Relaxed structures: R3m MoS2(0001) on I-4 InPS4(100)

6 cells of MoS2(0001) on 1 of InPS4(100), with [10-10] along [010]; the film is strained by +2.4% and −5.0% in the plane and +1.2% along its normal. The learned potential PET-MAD placed the film on the substrate, for up to three pairs of terminations. DFT then relaxed up to 6 Å on each side of the interface, with the rest of the substrate held and the rest of the film rigid, and the same atoms of each slab alone.

The interface (7 In, 24 Mo, 7 P and 76 S atoms), relaxed in r2SCAN+rVV10:
114
Lattice="5.6373 0 0 0 9.0581 0 0 0 57.6" pbc="T T F"
S 3.793 7.943 6.662
S 1.341 5.667 6.816
P 2.586 6.724 7.818
In 5.181 8.206 8.664
S 4.073 5.721 8.975
S 1.815 7.907 9.373
S 1.068 3.353 9.476
S 4.233 1.204 9.736
P 5.627 2.244 10.817
In 2.818 4.534 10.819
S 1.331 1.145 11.892
S 4.546 3.345 12.172
S 3.909 7.874 12.293
S 1.47 5.713 12.551
In 0 0 13.642
P 2.819 6.794 13.642
S 4.167 5.713 14.733
S 1.728 7.874 14.991
S 1.091 3.345 15.112
S 4.289 1.184 15.37
P 0 2.265 16.461
In 2.819 4.529 16.461
S 1.349 1.184 17.551
S 4.546 3.345 17.809
S 3.909 7.874 17.931
S 1.47 5.713 18.189
In 0 0 19.279
P 2.819 6.794 19.279
S 4.167 5.713 20.37
S 1.733 7.892 20.625
S 1.069 3.422 20.792
S 4.298 1.185 21.008
P 0.003 2.267 22.118
In 2.832 4.559 22.145
S 1.406 1.205 23.165
S 4.547 3.33 23.491
S 3.815 7.94 23.52
S 1.54 5.741 23.958
In 0.426 8.242 24.284
P 3.049 6.752 25.086
S 4.321 5.709 26.08
S 1.836 7.97 26.253
S 2.928 0.792 29.183
S 0.109 2.301 29.177
S 2.93 3.81 29.178
S 0.115 5.317 29.183
S 2.93 6.826 29.193
S 0.099 8.34 29.185
Mo 1.067 0.791 30.747
Mo 3.888 2.301 30.748
Mo 1.072 3.808 30.748
Mo 3.89 5.317 30.749
Mo 1.069 6.829 30.749
Mo 3.884 8.339 30.754
S 2.924 0.792 32.315
S 0.109 2.299 32.312
S 2.929 3.808 32.314
S 0.111 5.318 32.314
S 2.926 6.826 32.317
S 0.108 8.339 32.314
S 4.706 0.793 35.42
S 1.888 2.303 35.42
S 4.706 3.812 35.42
S 1.888 5.322 35.42
S 4.706 6.832 35.42
S 1.888 8.341 35.42
Mo 2.846 0.792 36.987
Mo 0.028 2.302 36.987
Mo 2.846 3.811 36.987
Mo 0.028 5.321 36.987
Mo 2.846 6.831 36.987
Mo 0.028 8.34 36.987
S 4.707 0.792 38.553
S 1.889 2.302 38.553
S 4.707 3.811 38.553
S 1.889 5.321 38.553
S 4.707 6.831 38.553
S 1.889 8.34 38.553
S 0.948 0.793 41.699
S 3.767 2.303 41.699
S 0.948 3.812 41.699
S 3.767 5.322 41.699
S 0.948 6.832 41.699
S 3.767 8.341 41.699
Mo 4.726 0.792 43.266
Mo 1.907 2.302 43.266
Mo 4.726 3.811 43.266
Mo 1.907 5.321 43.266
Mo 4.726 6.831 43.266
Mo 1.907 8.34 43.266
S 0.949 0.792 44.833
S 3.768 2.302 44.833
S 0.949 3.811 44.833
S 3.768 5.321 44.833
S 0.949 6.831 44.833
S 3.768 8.34 44.833
S 2.766 0.795 47.874
S 5.585 2.305 47.874
S 2.766 3.815 47.874
S 5.585 5.324 47.874
S 2.766 6.834 47.874
S 5.585 8.344 47.874
Mo 0.908 0.793 49.44
Mo 3.726 2.302 49.44
Mo 0.908 3.812 49.44
Mo 3.726 5.322 49.44
Mo 0.908 6.831 49.44
Mo 3.726 8.341 49.44
S 2.769 0.793 51.008
S 5.587 2.303 51.008
S 2.769 3.813 51.008
S 5.587 5.322 51.008
S 2.769 6.832 51.008
S 5.587 8.342 51.008

The strained slab of R3m MoS2(0001) alone (24 Mo and 48 S atoms), relaxed in r2SCAN+rVV10:
72
Lattice="5.6373 0 0 0 9.0581 0 0 0 35.84" pbc="T T F"
S 2.907 0.797 7.037
S 0.089 2.307 7.037
S 2.906 3.816 7.037
S 0.089 5.326 7.037
S 2.907 6.835 7.037
S 0.089 8.345 7.037
Mo 1.044 0.796 8.603
Mo 3.863 2.305 8.603
Mo 1.045 3.815 8.603
Mo 3.863 5.325 8.603
Mo 1.045 6.835 8.603
Mo 3.863 8.344 8.603
S 2.904 0.796 10.169
S 0.085 2.306 10.169
S 2.904 3.816 10.169
S 0.085 5.325 10.169
S 2.904 6.836 10.169
S 0.085 8.345 10.169
S 4.722 0.8 13.215
S 1.903 2.31 13.215
S 4.722 3.819 13.215
S 1.903 5.329 13.215
S 4.722 6.839 13.215
S 1.903 8.348 13.215
Mo 2.862 0.799 14.782
Mo 0.043 2.309 14.782
Mo 2.862 3.818 14.782
Mo 0.043 5.328 14.782
Mo 2.862 6.838 14.782
Mo 0.043 8.347 14.782
S 4.723 0.799 16.349
S 1.904 2.309 16.349
S 4.723 3.818 16.349
S 1.904 5.328 16.349
S 4.723 6.838 16.349
S 1.904 8.347 16.349
S 0.963 0.8 19.495
S 3.782 2.31 19.495
S 0.963 3.819 19.495
S 3.782 5.329 19.495
S 0.963 6.839 19.495
S 3.782 8.348 19.495
Mo 4.741 0.799 21.062
Mo 1.922 2.309 21.062
Mo 4.741 3.818 21.062
Mo 1.922 5.328 21.062
Mo 4.741 6.838 21.062
Mo 1.922 8.347 21.062
S 0.965 0.799 22.629
S 3.783 2.309 22.629
S 0.965 3.818 22.629
S 3.783 5.328 22.629
S 0.965 6.838 22.629
S 3.783 8.347 22.629
S 2.782 0.802 25.67
S 5.6 2.312 25.67
S 2.782 3.821 25.67
S 5.6 5.331 25.67
S 2.782 6.841 25.67
S 5.6 8.351 25.67
Mo 0.923 0.8 27.236
Mo 3.742 2.309 27.236
Mo 0.923 3.819 27.236
Mo 3.742 5.329 27.236
Mo 0.923 6.838 27.236
Mo 3.742 8.348 27.236
S 2.784 0.8 28.803
S 5.603 2.31 28.803
S 2.784 3.82 28.803
S 5.603 5.329 28.803
S 2.784 6.839 28.803
S 5.603 8.349 28.803
